Relaxed structures from a DFT study of Ti(HCl)Cp(NH)Cl adsorbed on N/Ti-terminated TiN(100)

They can include metastable forms and reference structures, such as a clean host or a free molecule. Learned potentials proposed many of the starting structures, and made any amorphous part.

A slab (C5Cl2H7N49Ti49), relaxed in rev-vdW-DF2 with the first 48 atoms held:
112
Lattice="10.7848 0 0 -4.148 9.9552 0 0 0 25" pbc="T T F"
N 0.01 0 6
Ti 2.084 0.415 6
N 4.158 0.83 6
Ti 6.232 1.244 6
N 8.306 1.659 6
Ti -0.405 2.074 6
N 1.669 2.489 6
Ti 3.743 2.904 6
N 5.817 3.318 6
Ti 7.891 3.733 6
N -0.82 4.148 6
Ti 1.254 4.563 6
N 3.328 4.978 6
Ti 5.402 5.392 6
N 7.476 5.807 6
Ti -1.234 6.222 6
N 0.84 6.637 6
Ti 2.914 7.052 6
N 4.988 7.466 6
Ti 7.062 7.881 6
N -1.649 8.296 6
Ti 0.425 8.711 6
N 2.499 9.126 6
Ti 4.573 9.54 6
Ti 0.01 0 8.115
N 2.084 0.415 8.115
Ti 4.158 0.83 8.115
N 6.232 1.244 8.115
Ti 8.306 1.659 8.115
N -0.405 2.074 8.115
Ti 1.669 2.489 8.115
N 3.743 2.904 8.115
Ti 5.817 3.318 8.115
N 7.891 3.733 8.115
Ti -0.82 4.148 8.115
N 1.254 4.563 8.115
Ti 3.328 4.978 8.115
N 5.402 5.392 8.115
Ti 7.476 5.807 8.115
N -1.234 6.222 8.115
Ti 0.84 6.637 8.115
N 2.914 7.052 8.115
Ti 4.988 7.466 8.115
N 7.062 7.881 8.115
Ti -1.649 8.296 8.115
N 0.425 8.711 8.115
Ti 2.499 9.126 8.115
N 4.573 9.54 8.115
Ti 2.05 0.419 10.22
N 4.158 0.829 10.24
Ti 6.257 1.254 10.217
Ti 3.739 2.907 10.217
N 5.821 3.319 10.233
Ti 7.905 3.717 10.223
Ti 1.253 4.556 10.218
N 3.334 4.981 10.232
Ti 5.416 5.389 10.213
N 7.477 5.813 10.246
Ti -1.242 6.219 10.218
N 0.838 6.637 10.234
Ti 2.915 7.052 10.211
N 4.989 7.471 10.244
Ti 7.06 7.916 10.24
N -1.653 8.3 10.242
Ti 0.414 8.707 10.209
N 2.503 9.127 10.239
Ti 4.596 9.57 10.217
N 8.311 1.663 10.258
N 1.662 2.485 10.258
N -0.817 4.138 10.257
N -4.139 9.953 10.258
Ti -0.41 2.044 10.375
Ti 4.174 0.818 12.219
Ti 5.806 3.329 12.217
Ti 3.337 5.002 12.217
Ti 0.853 6.65 12.22
Ti 4.979 7.463 12.232
Ti -1.638 8.293 12.231
Ti 2.492 9.114 12.222
N 2.122 0.412 12.338
N 6.207 1.24 12.34
Ti 8.249 1.659 12.345
Ti 1.737 2.507 12.287
N 7.886 3.746 12.329
Ti -0.821 4.212 12.255
Ti 7.463 5.809 12.271
N 4.541 9.523 12.332
N 3.755 2.91 12.378
N 1.269 4.586 12.355
N 5.397 5.395 12.364
N -1.222 6.227 12.378
N 2.915 7.056 12.381
N 7.068 7.853 12.376
N 0.427 8.714 12.379
Ti 6.642 9.908 12.45
N -0.397 2.086 12.499
N -0.013 0.04 14.472
Ti -0.336 1.849 14.529
H 2.455 3.239 14.504
Cl 8.051 1.885 14.917
H 0.305 4.863 14.94
H 7.713 4.023 14.998
C 1.59 3.019 15.133
Cl 7.524 5.339 15.134
H -3.773 9.288 15.101
C 0.494 3.903 15.416
C 1.495 1.916 16.029
H 2.181 1.073 16.064
C -0.265 3.322 16.455
C 0.347 2.096 16.834
H -1.18 3.731 16.876
H -0.028 1.401 17.581

A slab (C5Cl2H7N49Ti49, net moment 0.3 μB), relaxed in rev-vdW-DF2 with the first 48 atoms held:
112
Lattice="10.7848 0 0 -4.148 9.9552 0 0 0 25" pbc="T T F"
N 0.01 0 6
Ti 2.084 0.415 6
N 4.158 0.83 6
Ti 6.232 1.244 6
N 8.306 1.659 6
Ti -0.405 2.074 6
N 1.669 2.489 6
Ti 3.743 2.904 6
N 5.817 3.318 6
Ti 7.891 3.733 6
N -0.82 4.148 6
Ti 1.254 4.563 6
N 3.328 4.978 6
Ti 5.402 5.392 6
N 7.476 5.807 6
Ti -1.234 6.222 6
N 0.84 6.637 6
Ti 2.914 7.052 6
N 4.988 7.466 6
Ti 7.062 7.881 6
N -1.649 8.296 6
Ti 0.425 8.711 6
N 2.499 9.126 6
Ti 4.573 9.54 6
Ti 0.01 0 8.115
N 2.084 0.415 8.115
Ti 4.158 0.83 8.115
N 6.232 1.244 8.115
Ti 8.306 1.659 8.115
N -0.405 2.074 8.115
Ti 1.669 2.489 8.115
N 3.743 2.904 8.115
Ti 5.817 3.318 8.115
N 7.891 3.733 8.115
Ti -0.82 4.148 8.115
N 1.254 4.563 8.115
Ti 3.328 4.978 8.115
N 5.402 5.392 8.115
Ti 7.476 5.807 8.115
N -1.234 6.222 8.115
Ti 0.84 6.637 8.115
N 2.914 7.052 8.115
Ti 4.988 7.466 8.115
N 7.062 7.881 8.115
Ti -1.649 8.296 8.115
N 0.425 8.711 8.115
Ti 2.499 9.126 8.115
N 4.573 9.54 8.115
N 0.01 0 10.242
Ti 2.085 0.414 10.227
N 4.158 0.829 10.245
Ti 6.232 1.24 10.222
N 8.306 1.661 10.245
Ti -0.404 2.077 10.222
N 1.669 2.488 10.243
Ti 3.741 2.9 10.222
N 5.818 3.319 10.245
Ti 7.891 3.745 10.23
N -0.821 4.149 10.244
Ti 1.25 4.56 10.22
N 3.33 4.978 10.243
Ti 5.413 5.399 10.229
N 7.476 5.807 10.246
Ti -1.245 6.22 10.228
N 0.839 6.636 10.243
Ti 2.919 7.055 10.223
N 4.988 7.466 10.242
Ti 7.061 7.872 10.216
N -1.648 8.296 10.243
Ti 0.425 8.712 10.225
N 2.499 9.124 10.244
Ti 4.572 9.535 10.225
Ti 4.158 0.827 12.24
Ti 8.308 1.658 12.239
Ti 1.667 2.488 12.239
Ti 5.818 3.318 12.237
Ti -0.82 4.147 12.238
Ti 3.326 4.977 12.234
Ti 0.841 6.637 12.235
Ti 4.994 7.468 12.246
Ti -1.656 8.294 12.246
Ti 2.5 9.123 12.24
Ti -4.137 9.952 12.236
Ti 7.473 5.823 12.28
N 7.059 7.89 12.322
N 2.083 0.415 12.389
N 6.232 1.244 12.386
N -0.405 2.074 12.386
N 3.743 2.903 12.387
N 7.891 3.729 12.393
N 1.255 4.562 12.385
N 5.395 5.386 12.371
N -1.225 6.22 12.368
N 2.913 7.049 12.39
N 0.426 8.709 12.392
N 4.573 9.542 12.388
H 7.654 5.139 14.931
C 7.42 6.204 14.993
H 5.187 6.206 15.194
C 6.123 6.763 15.196
H -1.333 7.14 15.155
C -2.415 7.257 15.17
C -3.125 8.456 15.435
C 6.269 8.15 15.451
H -2.686 9.433 15.624
H 5.465 8.854 15.657
Ti 7.285 7.04 17.304
Cl -1.723 5.548 18.048
Cl 5.994 5.018 18.174
H 7.443 4.939 18.284
N 7.081 8.288 18.43
H 6.94 9.154 18.956

A slab (C5Cl2H7N49Ti49), relaxed in rev-vdW-DF2 with the first 48 atoms held:
112
Lattice="10.7848 0 0 -4.148 9.9552 0 0 0 25" pbc="T T F"
N 0.01 0 6
Ti 2.084 0.415 6
N 4.158 0.83 6
Ti 6.232 1.244 6
N 8.306 1.659 6
Ti -0.405 2.074 6
N 1.669 2.489 6
Ti 3.743 2.904 6
N 5.817 3.318 6
Ti 7.891 3.733 6
N -0.82 4.148 6
Ti 1.254 4.563 6
N 3.328 4.978 6
Ti 5.402 5.392 6
N 7.476 5.807 6
Ti -1.234 6.222 6
N 0.84 6.637 6
Ti 2.914 7.052 6
N 4.988 7.466 6
Ti 7.062 7.881 6
N -1.649 8.296 6
Ti 0.425 8.711 6
N 2.499 9.126 6
Ti 4.573 9.54 6
Ti 0.01 0 8.115
N 2.084 0.415 8.115
Ti 4.158 0.83 8.115
N 6.232 1.244 8.115
Ti 8.306 1.659 8.115
N -0.405 2.074 8.115
Ti 1.669 2.489 8.115
N 3.743 2.904 8.115
Ti 5.817 3.318 8.115
N 7.891 3.733 8.115
Ti -0.82 4.148 8.115
N 1.254 4.563 8.115
Ti 3.328 4.978 8.115
N 5.402 5.392 8.115
Ti 7.476 5.807 8.115
N -1.234 6.222 8.115
Ti 0.84 6.637 8.115
N 2.914 7.052 8.115
Ti 4.988 7.466 8.115
N 7.062 7.881 8.115
Ti -1.649 8.296 8.115
N 0.425 8.711 8.115
Ti 2.499 9.126 8.115
N 4.573 9.54 8.115
Ti 2.09 0.434 10.239
N 4.155 0.832 10.238
Ti 6.216 1.241 10.231
Ti -0.393 2.043 10.25
Ti 3.737 2.864 10.233
N 5.815 3.316 10.249
Ti 7.9 3.71 10.222
N -0.817 4.139 10.242
Ti 1.256 4.54 10.22
N 3.329 4.972 10.244
Ti 5.404 5.388 10.219
N 7.477 5.808 10.242
Ti -1.235 6.221 10.219
N 0.838 6.641 10.24
Ti 2.912 7.061 10.219
N 4.986 7.471 10.243
Ti 7.056 7.913 10.226
N -1.651 8.302 10.248
Ti 0.414 8.752 10.221
N 2.499 9.13 10.248
Ti 4.583 9.562 10.229
N 0.015 -0.001 10.259
N 8.305 1.657 10.254
N 1.668 2.486 10.259
Ti 5.813 3.318 12.244
Ti -0.818 4.15 12.235
Ti 3.328 4.983 12.231
Ti 7.478 5.802 12.226
Ti 0.838 6.636 12.224
Ti 4.982 7.466 12.231
Ti -1.644 8.301 12.24
Ti 2.492 9.128 12.242
N 2.093 0.413 12.341
Ti 8.307 1.664 12.32
Ti 1.671 2.494 12.331
N 1.254 4.585 12.342
N 7.066 7.856 12.349
N 4.556 9.531 12.345
N 6.234 1.247 12.351
N -0.409 2.08 12.356
N 3.747 2.919 12.369
N 7.887 3.75 12.351
N 5.402 5.394 12.382
N -1.233 6.224 12.38
N 2.911 7.053 12.383
N 0.427 8.699 12.358
Ti -4.142 9.95 12.412
Ti 4.165 0.828 12.453
H 4.195 0.777 14.223
N 6.709 9.664 14.522
H 6.934 8.684 14.714
Cl 8.395 1.879 14.928
Cl 1.365 2.75 14.923
Ti -0.232 1.135 15.564
H -2.584 9.157 17.05
H 5.55 8.613 17.091
C 6.013 9.569 17.321
C -3.38 9.852 17.302
C 0.938 1.266 17.627
C 9.476 0.809 17.658
H 8.398 0.929 17.719
H 1.885 1.798 17.655
C -0.345 1.832 17.842
H -0.556 2.877 18.058

A slab (C5Cl2H7N49Ti49, net moment 0.3 μB), relaxed in rev-vdW-DF2 with the first 48 atoms held:
112
Lattice="10.7848 0 0 -4.148 9.9552 0 0 0 25" pbc="T T F"
N 0.01 0 6
Ti 2.084 0.415 6
N 4.158 0.83 6
Ti 6.232 1.244 6
N 8.306 1.659 6
Ti -0.405 2.074 6
N 1.669 2.489 6
Ti 3.743 2.904 6
N 5.817 3.318 6
Ti 7.891 3.733 6
N -0.82 4.148 6
Ti 1.254 4.563 6
N 3.328 4.978 6
Ti 5.402 5.392 6
N 7.476 5.807 6
Ti -1.234 6.222 6
N 0.84 6.637 6
Ti 2.914 7.052 6
N 4.988 7.466 6
Ti 7.062 7.881 6
N -1.649 8.296 6
Ti 0.425 8.711 6
N 2.499 9.126 6
Ti 4.573 9.54 6
Ti 0.01 0 8.115
N 2.084 0.415 8.115
Ti 4.158 0.83 8.115
N 6.232 1.244 8.115
Ti 8.306 1.659 8.115
N -0.405 2.074 8.115
Ti 1.669 2.489 8.115
N 3.743 2.904 8.115
Ti 5.817 3.318 8.115
N 7.891 3.733 8.115
Ti -0.82 4.148 8.115
N 1.254 4.563 8.115
Ti 3.328 4.978 8.115
N 5.402 5.392 8.115
Ti 7.476 5.807 8.115
N -1.234 6.222 8.115
Ti 0.84 6.637 8.115
N 2.914 7.052 8.115
Ti 4.988 7.466 8.115
N 7.062 7.881 8.115
Ti -1.649 8.296 8.115
N 0.425 8.711 8.115
Ti 2.499 9.126 8.115
N 4.573 9.54 8.115
N 0.009 0 10.244
Ti 2.08 0.413 10.222
N 4.158 0.83 10.245
Ti 6.234 1.256 10.229
N 8.305 1.659 10.243
Ti -0.41 2.071 10.226
N 1.671 2.49 10.245
Ti 3.754 2.908 10.23
N 5.817 3.318 10.246
Ti 7.883 3.729 10.215
N -0.82 4.148 10.242
Ti 1.257 4.564 10.222
N 3.33 4.976 10.244
Ti 5.404 5.382 10.228
N 7.476 5.808 10.243
Ti -1.235 6.223 10.226
N 0.839 6.636 10.243
Ti 2.913 7.046 10.221
N 4.988 7.465 10.244
Ti 7.062 7.883 10.225
N -1.65 8.296 10.244
Ti 0.423 8.708 10.222
N 2.499 9.127 10.243
Ti 4.574 9.547 10.224
Ti 0.007 0.001 12.24
Ti 4.157 0.83 12.237
Ti 8.305 1.667 12.247
Ti 1.667 2.49 12.238
Ti -0.823 4.148 12.236
Ti 3.328 4.976 12.239
Ti 7.478 5.801 12.245
Ti 0.84 6.635 12.239
Ti 4.988 7.468 12.235
Ti -1.651 8.295 12.24
Ti 2.499 9.124 12.234
Ti 5.833 3.322 12.28
N 7.9 3.736 12.321
N 2.084 0.414 12.386
N 6.229 1.235 12.37
N -0.403 2.076 12.388
N 3.739 2.902 12.393
N 1.255 4.563 12.387
N 5.398 5.4 12.37
N -1.234 6.221 12.389
N 2.913 7.052 12.385
N 7.06 7.882 12.391
N 0.424 8.711 12.387
N 4.571 9.539 12.391
H 5.183 3.045 14.94
C 6.237 3.321 14.996
H 7.263 1.332 15.177
C 7.331 2.419 15.184
C 6.741 4.643 15.177
H 6.143 5.552 15.173
C 8.5 3.182 15.432
C 8.135 4.558 15.434
H 9.494 2.787 15.626
H -1.98 5.394 15.625
Ti 7.07 3.542 17.302
Cl 5.673 1.574 18.118
Cl 5.037 4.62 18.112
H 5.069 2.896 18.282
N 8.319 3.777 18.422
H -1.603 3.95 18.943

A slab (C5Cl2H7N49Ti49), relaxed in rev-vdW-DF2 with the first 48 atoms held:
112
Lattice="10.7848 0 0 -4.148 9.9552 0 0 0 25" pbc="T T F"
N 0.01 0 6
Ti 2.084 0.415 6
N 4.158 0.83 6
Ti 6.232 1.244 6
N 8.306 1.659 6
Ti -0.405 2.074 6
N 1.669 2.489 6
Ti 3.743 2.904 6
N 5.817 3.318 6
Ti 7.891 3.733 6
N -0.82 4.148 6
Ti 1.254 4.563 6
N 3.328 4.978 6
Ti 5.402 5.392 6
N 7.476 5.807 6
Ti -1.234 6.222 6
N 0.84 6.637 6
Ti 2.914 7.052 6
N 4.988 7.466 6
Ti 7.062 7.881 6
N -1.649 8.296 6
Ti 0.425 8.711 6
N 2.499 9.126 6
Ti 4.573 9.54 6
Ti 0.01 0 8.115
N 2.084 0.415 8.115
Ti 4.158 0.83 8.115
N 6.232 1.244 8.115
Ti 8.306 1.659 8.115
N -0.405 2.074 8.115
Ti 1.669 2.489 8.115
N 3.743 2.904 8.115
Ti 5.817 3.318 8.115
N 7.891 3.733 8.115
Ti -0.82 4.148 8.115
N 1.254 4.563 8.115
Ti 3.328 4.978 8.115
N 5.402 5.392 8.115
Ti 7.476 5.807 8.115
N -1.234 6.222 8.115
Ti 0.84 6.637 8.115
N 2.914 7.052 8.115
Ti 4.988 7.466 8.115
N 7.062 7.881 8.115
Ti -1.649 8.296 8.115
N 0.425 8.711 8.115
Ti 2.499 9.126 8.115
N 4.573 9.54 8.115
Ti 2.092 0.388 10.218
N 4.16 0.827 10.239
Ti 6.234 1.244 10.212
N 8.307 1.664 10.236
Ti -0.404 2.1 10.212
N 1.669 2.488 10.239
Ti 3.736 2.906 10.207
N 5.822 3.319 10.238
Ti 7.911 3.764 10.218
Ti 1.223 4.579 10.229
N 3.329 4.978 10.236
Ti 5.426 5.4 10.216
Ti 2.903 7.048 10.215
N 4.995 7.467 10.237
Ti 7.101 7.855 10.221
Ti 0.402 8.689 10.234
N 2.497 9.126 10.235
Ti 4.579 9.536 10.21
N -4.135 9.954 10.235
N -0.821 4.159 10.265
N 7.487 5.808 10.273
N 0.828 6.635 10.273
N -1.648 8.287 10.252
Ti -1.238 6.222 10.404
Ti -0.004 0.009 12.211
Ti 4.169 0.841 12.224
Ti 8.299 1.652 12.224
Ti 1.681 2.485 12.223
Ti 5.817 3.306 12.223
Ti 3.345 4.957 12.215
Ti 4.987 7.475 12.218
Ti 2.512 9.152 12.219
N -0.397 2.042 12.32
N 7.869 3.715 12.314
N 5.381 5.385 12.337
Ti 0.903 6.651 12.327
N 2.941 7.057 12.348
N 7.035 7.89 12.32
N 2.082 0.442 12.352
N 6.236 1.248 12.38
N 3.749 2.902 12.377
Ti -0.813 4.085 12.375
N 1.284 4.549 12.373
Ti 7.436 5.791 12.395
Ti -1.658 8.339 12.396
N 0.447 8.739 12.382
N 4.576 9.542 12.377
N -1.219 6.219 12.515
H 2.078 6.879 14.375
N -1.964 8.263 14.49
Ti -1.075 6.343 14.602
H -2.968 8.216 14.682
Cl -1.083 3.764 14.788
Cl 7.281 5.801 14.902
H -1.579 9.026 15.046
C 1.246 6.786 15.077
H 0.545 8.89 15.28
H 1.301 4.623 15.616
C 0.505 7.862 15.632
C 0.908 5.616 15.803
C -0.295 7.353 16.685
C -0.052 5.965 16.787
H -1.01 7.919 17.278
H -0.546 5.276 17.467
